Relaxed structures from a DFT study of the N vacancy at the threading mixed (a+c) dislocation in AlN (P63mc)

They can include metastable forms and reference structures, such as a clean host or a free molecule. Learned potentials proposed many of the starting structures, and made any amorphous part.

The defect in the dipole's cell (Al336N335, charge +1), relaxed in r2SCAN:
671
Lattice="18.421 -18.8895 1.8583 18.7425 18.8895 -2.6399 0 0 9.9566" pbc="T T T"
N 22.891 11.656 -1.548
N 16.701 11.751 -1.482
Al 27.51 7.243 -1.375
N 19.825 11.702 -1.434
N 15.27 14.525 -1.392
Al 25.946 9.855 -1.259
N 18.447 14.428 -1.263
N 21.542 14.379 -1.29
Al 24.452 7.207 -1.068
Al 13.502 9.939 -1.149
Al 26.113 4.582 -1.025
Al 15.117 7.202 -0.999
Al 22.881 9.872 -0.998
Al 24.46 12.52 -1.02
Al 15.133 12.662 -0.952
N 20.367 17.101 -0.989
N 17.279 17.165 -0.988
Al 18.267 7.215 -0.885
Al 21.379 7.203 -0.907
Al 16.657 9.923 -0.948
Al 19.79 9.897 -0.896
Al 27.908 2.044 -0.777
Al 16.843 4.515 -0.795
Al 19.971 4.52 -0.765
Al 23.06 4.521 -0.833
Al 18.295 12.605 -0.806
Al 21.403 12.571 -0.829
Al 34.462 0.991 -0.675
Al 31.391 1.238 -0.69
Al 24.852 1.854 -0.66
Al 18.686 1.821 -0.572
Al 21.774 1.821 -0.593
Al 16.939 15.343 -0.621
Al 20.056 15.286 -0.589
Al 29.555 -0.484 -0.515
Al 23.59 -0.877 -0.37
Al 26.654 -0.798 -0.377
N 31.823 4.65 -0.323
Al 18.888 18.013 -0.289
Al 25.461 -3.566 -0.096
Al 9.433 0.453 -0.074
Al 33.398 3.71 -0.129
N 30.397 -4.279 -0.012
Al 6.538 0.775 0.05
N 7.089 4.413 -0.015
Al 28.653 -3.473 0.131
Al 3.476 0.865 0.053
Al 27.194 -6.25 0.198
Al 13.18 -3.678 0.239
N 8.838 7.1 0.308
Al 5.422 3.535 0.385
N 29.039 4.62 0.392
N 10.373 4.269 0.483
N 27.472 7.235 0.507
N 10.412 9.918 0.466
Al 30.36 -6.135 0.555
N 8.713 -4.664 0.635
Al 8.615 3.431 0.601
N 25.911 9.872 0.626
Al 11.769 -6.364 0.717
Al 7.195 6.205 0.703
N 11.969 7.116 0.658
N 7.173 -7.28 0.796
Al 30.591 3.801 0.814
N 24.435 7.204 0.819
N 13.525 9.946 0.768
N 32.62 -1.571 0.921
N 26.092 4.55 0.859
Al 29.048 6.389 0.945
N 15.132 7.192 0.914
N 22.859 9.885 0.894
N 24.413 12.555 0.868
Al 10.26 -9.005 0.993
Al 10.269 -3.871 1.003
N 13.684 4.41 0.968
Al 10.365 6.121 1.046
N 18.278 7.209 1.019
N 21.379 7.199 0.989
N 16.667 9.927 0.96
N 19.784 9.906 1.004
N 15.154 12.678 0.958
Al 32.203 -3.411 1.098
N 27.936 1.959 1.107
N 16.864 4.495 1.113
N 19.988 4.505 1.136
N 23.066 4.506 1.06
Al 27.485 9.002 1.061
N 18.283 12.625 1.097
N 21.372 12.596 1.067
Al 8.742 -6.41 1.208
N 5.812 -4.578 1.163
N 34.459 1.049 1.235
N 31.376 1.43 1.192
N 24.876 1.823 1.236
Al 11.942 8.969 1.201
N 29.556 -0.546 1.342
N 12.501 1.609 1.332
N 15.611 1.762 1.319
N 18.71 1.801 1.33
N 21.799 1.802 1.307
Al 26.001 6.343 1.332
N 20.006 15.32 1.311
N 16.899 15.367 1.283
Al 27.658 3.752 1.444
Al 13.562 6.256 1.421
Al 24.417 8.983 1.38
Al 13.524 11.778 1.359
N 7.783 -1.968 1.496
N 20.535 -0.907 1.542
N 23.617 -0.9 1.529
N 26.677 -0.839 1.516
Al 12.166 3.436 1.546
Al 15.082 9.019 1.46
Al 22.91 11.651 1.54
N 4.709 -1.837 1.597
N 11.314 -1.334 1.634
N 14.354 -0.996 1.639
N 17.446 -0.918 1.575
Al 34.259 -0.783 1.599
Al 16.722 6.314 1.599
Al 19.849 6.312 1.638
Al 22.941 6.306 1.553
Al 18.227 9.013 1.58
Al 21.338 8.99 1.555
Al 16.693 11.726 1.586
Al 19.827 11.689 1.644
N 18.837 18.052 1.609
N 22.312 -14.389 1.709
N 19.193 -14.339 1.722
Al 7.375 -3.75 1.727
N 22.357 -3.618 1.745
Al 31.315 -0.482 1.75
Al 15.329 3.582 1.721
Al 24.633 3.634 1.654
N 33.37 3.804 1.745
Al 15.266 14.455 1.673
N 19.254 -3.612 1.763
N 25.49 -3.593 1.812
N 9.407 0.485 1.79
Al 18.46 3.614 1.78
Al 21.562 3.613 1.76
Al 18.433 14.396 1.81
Al 21.533 14.356 1.793
Al 18.814 -17.978 1.93
N 16.141 -14.263 1.882
N 20.932 -11.685 1.874
N 24.08 -11.736 1.934
N 22.555 -9.018 1.941
N 20.948 -6.314 1.884
N 24.074 -6.32 1.926
N 16.18 -3.632 1.871
N 6.546 0.816 1.94
Al 23.374 0.918 1.948
Al 26.465 0.994 1.884
Al 29.521 1.338 1.903
N 17.836 -11.639 1.974
N 19.436 -8.987 1.964
N 17.851 -6.304 1.969
Al 4.382 -3.647 1.974
N 28.673 -3.479 2.026
Al 14.129 0.834 2.014
N 3.492 0.895 1.953
Al 17.202 0.899 1.997
Al 20.287 0.908 1.982
Al 33.02 2.029 2.021
N 16.349 -8.974 2.14
N 25.7 -9.027 2.064
N 27.224 -6.262 2.107
N 13.154 -3.758 2.107
Al 17.27 17.125 2.092
Al 20.347 17.072 2.088
Al 20.721 -15.298 2.208
N 14.784 -6.337 2.193
Al 19.024 -1.8 2.217
Al 22.108 -1.8 2.194
Al 25.198 -1.766 2.207
Al 28.286 -1.642 2.206
Al 11.168 0.522 2.178
Al 17.652 -15.256 2.289
N 14.77 -11.608 2.261
Al 15.951 -1.822 2.289
Al 9.477 -1.482 2.332
Al 6.331 -1.02 2.275
Al 3.227 -0.927 2.325
N 5.443 3.571 2.293
Al 22.473 -12.618 2.425
Al 20.823 -4.505 2.386
Al 23.942 -4.499 2.411
Al 12.898 -1.967 2.399
Al 19.374 -12.578 2.45
Al 20.987 -9.901 2.516
N 13.274 -8.969 2.461
Al 19.412 -7.195 2.532
Al 22.513 -7.211 2.503
N 30.41 -6.131 2.479
Al 17.747 -4.501 2.461
N 8.628 3.435 2.491
Al 16.324 -12.528 2.648
Al 17.907 -9.872 2.625
Al 24.108 -9.932 2.561
Al 25.651 -7.199 2.61
N 11.719 -6.342 2.595
Al 27.118 -4.42 2.561
Al 8.182 1.592 2.648
N 30.458 3.661 2.59
N 7.224 6.225 2.613
N 11.736 -11.596 2.694
Al 16.351 -7.196 2.701
Al 14.722 -4.546 2.66
Al 5.097 1.741 2.651
Al 2.01 1.801 2.651
Al 27.249 -9.95 2.757
N 10.143 -3.663 2.775
N 28.987 6.316 2.831
Al 14.846 -9.848 2.891
N 10.214 -8.997 2.873
Al 28.802 -7.125 2.87
Al 31.976 4.627 2.855
N 27.438 8.964 2.945
Al 13.298 -12.491 3.05
Al 13.301 -7.202 3.02
N 32.159 -3.418 2.977
Al 7.095 4.373 3.048
N 10.421 6.124 2.969
N 8.69 -6.365 3.087
Al 11.704 -4.552 3.108
Al 30.43 -4.307 3.076
N 11.977 8.959 3.118
N 25.947 6.306 3.218
Al 11.798 -9.848 3.286
N 27.564 3.677 3.316
N 13.589 6.242 3.332
N 24.38 8.963 3.27
N 13.547 11.787 3.277
N 12.145 3.449 3.437
N 22.902 6.28 3.449
Al 8.809 7.085 3.368
N 15.099 9.018 3.371
N 22.892 11.656 3.43
Al 10.266 -7.245 3.46
N 34.214 -0.752 3.484
N 24.571 3.592 3.547
N 16.718 6.301 3.505
N 19.826 6.295 3.538
N 18.225 9.012 3.484
N 21.318 8.983 3.452
Al 10.383 9.905 3.528
N 16.708 11.739 3.495
N 19.827 11.701 3.544
N 7.276 -3.667 3.593
N 31.317 -0.453 3.615
N 15.307 3.562 3.628
Al 10.422 4.295 3.569
Al 29.16 4.574 3.561
Al 27.511 7.219 3.599
N 15.301 14.483 3.585
N 18.428 3.59 3.684
N 21.516 3.581 3.66
Al 11.952 7.121 3.718
Al 25.948 9.848 3.719
N 18.45 14.427 3.716
N 21.543 14.379 3.689
N 18.825 -17.944 3.833
Al 8.831 -4.625 3.751
N 23.324 0.877 3.849
N 26.407 0.943 3.784
N 29.45 1.266 3.763
Al 13.502 9.934 3.829
Al 7.222 -7.262 3.893
N 4.316 -3.603 3.866
Al 32.621 -1.631 3.939
N 14.102 0.8 3.91
N 17.167 0.866 3.896
N 20.244 0.874 3.883
N 33.002 2.081 3.898
Al 24.447 7.207 3.911
Al 13.66 4.451 4.029
Al 26.083 4.578 3.959
Al 15.117 7.201 3.98
Al 16.66 9.917 4.032
Al 22.88 9.872 3.98
Al 24.461 12.518 3.958
Al 15.143 12.64 4.031
N 20.362 17.102 3.991
N 17.266 17.166 3.997
N 20.736 -15.271 4.111
N 18.985 -1.834 4.116
N 22.074 -1.834 4.095
N 25.172 -1.806 4.11
N 28.266 -1.699 4.105
N 11.149 0.554 4.053
Al 23.047 4.521 4.146
Al 18.267 7.214 4.094
Al 21.376 7.203 4.071
Al 19.79 9.897 4.082
Al 21.403 12.571 4.149
N 17.655 -15.225 4.183
N 15.91 -1.861 4.185
N 9.42 -1.38 4.234
N 6.271 -0.967 4.177
N 3.17 -0.882 4.226
Al 31.302 1.399 4.243
Al 27.858 2.015 4.222
Al 16.841 4.515 4.183
Al 19.967 4.519 4.214
Al 18.297 12.603 4.171
N 19.372 -12.559 4.347
N 22.485 -12.595 4.328
Al 5.827 -4.6 4.26
N 20.795 -4.527 4.287
N 23.93 -4.52 4.319
N 12.879 -2.022 4.278
Al 34.446 0.997 4.315
Al 24.835 1.849 4.316
N 20.982 -9.892 4.416
N 19.387 -7.203 4.428
N 22.506 -7.217 4.407
N 17.705 -4.529 4.355
Al 29.6 -0.505 4.409
Al 12.501 1.674 4.402
Al 15.592 1.792 4.393
Al 18.684 1.82 4.406
Al 21.767 1.82 4.385
Al 16.938 15.336 4.357
Al 20.056 15.286 4.39
N 16.305 -12.504 4.53
N 17.884 -9.866 4.516
N 24.12 -9.925 4.469
N 25.664 -7.208 4.523
N 14.66 -4.583 4.545
N 27.125 -4.451 4.478
N 8.129 1.654 4.539
Al 17.347 -17.032 4.563
N 16.308 -7.209 4.589
Al 7.732 -2.043 4.595
Al 20.51 -0.889 4.618
Al 23.591 -0.88 4.606
Al 26.662 -0.807 4.592
N 1.96 1.841 4.551
N 5.052 1.786 4.551
N 27.279 -9.956 4.674
Al 4.682 -1.87 4.675
Al 11.285 -1.212 4.729
Al 14.34 -0.953 4.715
Al 17.427 -0.893 4.652
N 31.886 4.715 4.706
Al 18.879 18.012 4.689
Al 19.238 -14.369 4.805
Al 22.338 -14.418 4.783
N 14.806 -9.853 4.775
N 28.837 -7.137 4.789
Al 19.238 -3.594 4.841
Al 22.333 -3.601 4.818
N 13.258 -12.501 4.924
N 13.242 -7.233 4.904
Al 25.46 -3.57 4.882
Al 9.432 0.453 4.906
Al 33.419 3.742 4.886
Al 16.204 -14.3 4.964
Al 20.948 -11.697 4.952
Al 24.076 -11.749 5.003
Al 19.448 -8.984 5.046
Al 22.549 -9.017 5.015
Al 20.939 -6.302 4.962
Al 24.054 -6.308 4.999
N 11.62 -4.634 4.977
N 30.409 -4.286 4.977
Al 16.178 -3.605 4.956
Al 6.538 0.775 5.028
Al 3.476 0.865 5.032
N 7.089 4.413 4.964
Al 17.876 -11.651 5.062
Al 25.679 -9.03 5.132
Al 17.855 -6.29 5.053
Al 28.648 -3.473 5.098
N 11.747 -9.883 5.167
Al 16.377 -8.969 5.227
Al 27.193 -6.254 5.176
Al 13.179 -3.68 5.218
Al 14.83 -11.618 5.346
N 10.207 -7.282 5.34
Al 14.804 -6.316 5.287
N 8.838 7.1 5.286
Al 5.423 3.535 5.364
N 10.411 9.917 5.444
Al 30.36 -6.148 5.533
N 10.373 4.269 5.461
N 29.089 4.555 5.453
N 27.476 7.219 5.48
Al 13.317 -8.979 5.557
N 8.713 -4.67 5.613
Al 8.615 3.431 5.58
N 11.969 7.115 5.636
N 25.913 9.868 5.604
Al 11.769 -6.371 5.696
Al 7.196 6.205 5.682
N 13.524 9.945 5.746
Al 11.801 -11.626 5.799
N 7.174 -7.284 5.775
N 32.611 -1.636 5.836
N 26.083 4.547 5.842
N 24.436 7.202 5.8
N 24.414 12.554 5.846
Al 30.694 3.773 5.875
N 13.683 4.41 5.946
Al 29.061 6.369 5.902
N 15.132 7.192 5.893
N 16.666 9.929 5.94
N 22.86 9.884 5.873
N 15.147 12.681 5.942
Al 10.263 -9.021 5.971
Al 10.269 -3.878 5.979
Al 32.198 -3.495 5.991
N 23.062 4.505 6.04
Al 10.365 6.121 6.025
N 18.277 7.21 5.998
N 21.378 7.2 5.968
Al 27.488 8.992 6.034
N 19.784 9.906 5.983
N 21.371 12.596 6.045
N 5.812 -4.579 6.142
N 27.914 1.919 6.109
N 31.181 1.894 6.095
N 16.863 4.495 6.092
N 19.986 4.506 6.115
N 18.281 12.624 6.074
Al 8.744 -6.417 6.186
N 34.4 1.044 6.225
N 24.867 1.822 6.215
Al 11.942 8.968 6.18
N 29.593 -0.58 6.3
N 12.501 1.609 6.31
N 15.61 1.762 6.297
N 18.708 1.802 6.308
N 21.795 1.803 6.286
Al 26.005 6.34 6.311
Al 13.519 11.776 6.34
N 20.002 15.32 6.291
N 16.89 15.363 6.262
Al 27.645 3.723 6.392
Al 13.562 6.256 6.4
Al 15.081 9.02 6.439
Al 24.418 8.981 6.358
N 17.295 -16.995 6.463
N 7.783 -1.97 6.474
N 20.534 -0.906 6.52
N 23.616 -0.9 6.507
N 26.674 -0.842 6.491
Al 12.166 3.437 6.524
Al 22.941 6.306 6.532
Al 21.338 8.99 6.534
Al 22.91 11.651 6.518
N 4.708 -1.838 6.576
N 11.315 -1.332 6.612
N 14.354 -0.995 6.617
N 17.446 -0.917 6.553
Al 34.223 -0.798 6.563
Al 24.628 3.633 6.633
Al 16.722 6.314 6.578
Al 19.848 6.313 6.617
Al 18.226 9.014 6.559
Al 16.69 11.73 6.566
Al 19.826 11.689 6.623
Al 15.242 14.467 6.644
N 18.837 18.052 6.586
N 22.314 -14.389 6.687
N 19.198 -14.337 6.701
Al 7.376 -3.752 6.704
N 19.254 -3.611 6.741
N 22.357 -3.618 6.723
Al 15.328 3.582 6.7
Al 21.559 3.613 6.739
N 16.18 -3.631 6.849
N 25.491 -3.594 6.791
Al 31.239 -0.955 6.842
N 9.406 0.484 6.769
Al 29.525 1.245 6.811
Al 18.459 3.615 6.759
N 33.379 3.822 6.769
Al 18.428 14.394 6.788
Al 21.531 14.355 6.771
Al 18.812 -17.979 6.912
N 16.152 -14.255 6.852
N 20.933 -11.684 6.852
N 24.08 -11.736 6.912
N 19.438 -8.985 6.942
N 22.555 -9.018 6.919
N 17.852 -6.302 6.947
N 20.949 -6.314 6.863
N 24.075 -6.321 6.904
N 6.545 0.815 6.918
N 3.487 0.895 6.931
Al 23.369 0.917 6.927
Al 26.448 0.986 6.868
N 17.841 -11.635 6.953
N 25.7 -9.027 7.043
Al 4.383 -3.648 6.952
N 28.672 -3.473 6.997
Al 14.129 0.834 6.992
Al 17.201 0.899 6.975
Al 20.285 0.908 6.961
Al 32.954 2.055 6.968
N 16.352 -8.968 7.116
N 27.224 -6.262 7.086
N 13.154 -3.756 7.085
Al 17.275 17.121 7.065
Al 20.348 17.072 7.066
Al 20.722 -15.298 7.187
N 14.777 -11.587 7.229
N 14.783 -6.335 7.171
Al 19.024 -1.8 7.194
Al 22.107 -1.801 7.172
Al 25.192 -1.769 7.184
Al 28.256 -1.65 7.181
Al 11.167 0.522 7.156
Al 17.655 -15.252 7.262
Al 15.951 -1.821 7.267
Al 9.479 -1.487 7.311
Al 6.331 -1.021 7.253
Al 3.225 -0.927 7.304
N 5.442 3.57 7.271
Al 19.375 -12.577 7.429
Al 22.473 -12.618 7.403
N 13.272 -8.965 7.44
Al 17.748 -4.5 7.439
Al 20.823 -4.504 7.364
Al 23.942 -4.5 7.39
Al 12.898 -1.966 7.376
Al 20.988 -9.9 7.494
Al 24.108 -9.931 7.54
Al 19.412 -7.193 7.51
Al 22.513 -7.211 7.481
N 30.406 -6.137 7.454
Al 27.117 -4.421 7.539
N 8.627 3.434 7.469
Al 16.324 -12.519 7.618
Al 17.908 -9.869 7.601
Al 25.651 -7.199 7.588
N 11.716 -6.34 7.574
Al 14.722 -4.545 7.638
Al 8.181 1.591 7.626
Al 5.095 1.74 7.629
Al 2.003 1.801 7.628
N 7.224 6.225 7.591
N 11.734 -11.592 7.674
Al 27.249 -9.95 7.735
Al 16.352 -7.191 7.678
N 10.141 -3.661 7.75
Al 31.927 4.707 7.779
N 28.998 6.378 7.782
Al 14.85 -9.837 7.867
N 10.21 -8.996 7.85
Al 28.8 -7.127 7.851
N 32.129 -3.405 7.896
N 10.421 6.125 7.947
N 27.438 8.977 7.92
Al 13.312 -12.461 8.034
Al 13.3 -7.198 7.998
Al 7.094 4.373 8.026
N 8.688 -6.364 8.065
Al 11.703 -4.55 8.086
Al 30.421 -4.313 8.05
N 11.977 8.961 8.096
N 25.961 6.31 8.198
N 24.381 8.964 8.248
Al 11.795 -9.844 8.261
N 27.62 3.694 8.252
N 13.589 6.243 8.31
Al 8.809 7.085 8.346
N 15.098 9.021 8.349
N 13.544 11.792 8.257
Al 10.264 -7.245 8.438
N 12.146 3.45 8.416
N 22.907 6.28 8.426
N 21.319 8.983 8.43
N 34.208 -0.764 8.458
N 24.596 3.597 8.526
Al 10.423 4.296 8.548
Al 29.155 4.68 8.492
N 16.719 6.302 8.483
N 19.827 6.296 8.517
N 18.223 9.015 8.463
Al 10.384 9.908 8.507
N 7.276 -3.668 8.571
N 31.292 -0.555 8.609
N 15.308 3.563 8.607
N 21.525 3.583 8.638
Al 8.831 -4.625 8.73
N 29.557 1.346 8.711
N 18.431 3.591 8.663
Al 11.952 7.122 8.696
N 18.808 -17.943 8.814
N 4.315 -3.604 8.844
N 23.337 0.883 8.828
N 26.443 0.961 8.767
N 32.981 2.044 8.846
Al 7.223 -7.265 8.871
N 14.103 0.801 8.888
N 17.168 0.867 8.874
N 20.249 0.876 8.862
Al 32.666 -1.648 9.003
N 11.149 0.554 9.032
Al 13.661 4.451 9.007
N 20.733 -15.271 9.089
N 18.985 -1.832 9.094
N 22.074 -1.831 9.073
N 25.171 -1.798 9.086
N 28.252 -1.676 9.067
N 17.646 -15.221 9.159
Al 5.827 -4.601 9.238
N 15.911 -1.859 9.163
N 9.421 -1.381 9.213
N 6.272 -0.968 9.155
N 3.17 -0.882 9.204
N 19.373 -12.559 9.325
N 22.485 -12.595 9.306
N 17.707 -4.527 9.333
N 20.796 -4.525 9.265
N 23.932 -4.517 9.297
N 12.879 -2.019 9.255
N 20.983 -9.892 9.394
N 24.121 -9.924 9.447
N 19.389 -7.201 9.406
N 22.507 -7.216 9.385
Al 12.502 1.674 9.38
Al 15.593 1.793 9.371
Al 17.323 -17.029 9.535
N 16.308 -12.494 9.507
N 17.887 -9.861 9.494
N 25.665 -7.206 9.501
N 14.662 -4.579 9.522
N 27.127 -4.443 9.455
N 8.129 1.654 9.517
N 1.96 1.841 9.528
N 5.052 1.786 9.529
N 16.311 -7.202 9.567
Al 7.732 -2.044 9.573
Al 17.428 -0.892 9.631
Al 20.51 -0.887 9.597
N 27.279 -9.955 9.652
Al 4.682 -1.87 9.653
Al 11.286 -1.212 9.707
Al 14.34 -0.952 9.693
Al 19.235 -14.37 9.782
Al 22.336 -14.418 9.761
N 14.815 -9.835 9.754
N 28.838 -7.135 9.769
Al 19.239 -3.592 9.82
Al 22.333 -3.599 9.797
N 13.271 -12.425 9.915
Al 20.949 -11.697 9.93
N 13.245 -7.221 9.882
Al 20.94 -6.301 9.941
Al 16.179 -3.602 9.934
Al 16.211 -14.284 9.958
Al 24.076 -11.749 9.981
Al 17.88 -11.647 10.038
Al 19.45 -8.982 10.024
Al 22.55 -9.016 9.994
Al 17.858 -6.286 10.031
Al 24.054 -6.307 9.977
N 11.619 -4.627 9.955
N 11.747 -9.848 10.142
Al 25.679 -9.029 10.11
Al 16.384 -8.959 10.206
Al 14.851 -11.593 10.334
N 10.205 -7.27 10.317
Al 14.807 -6.309 10.265
Al 13.323 -8.964 10.533
Al 11.808 -11.575 10.774
N 17.295 -16.994 11.432
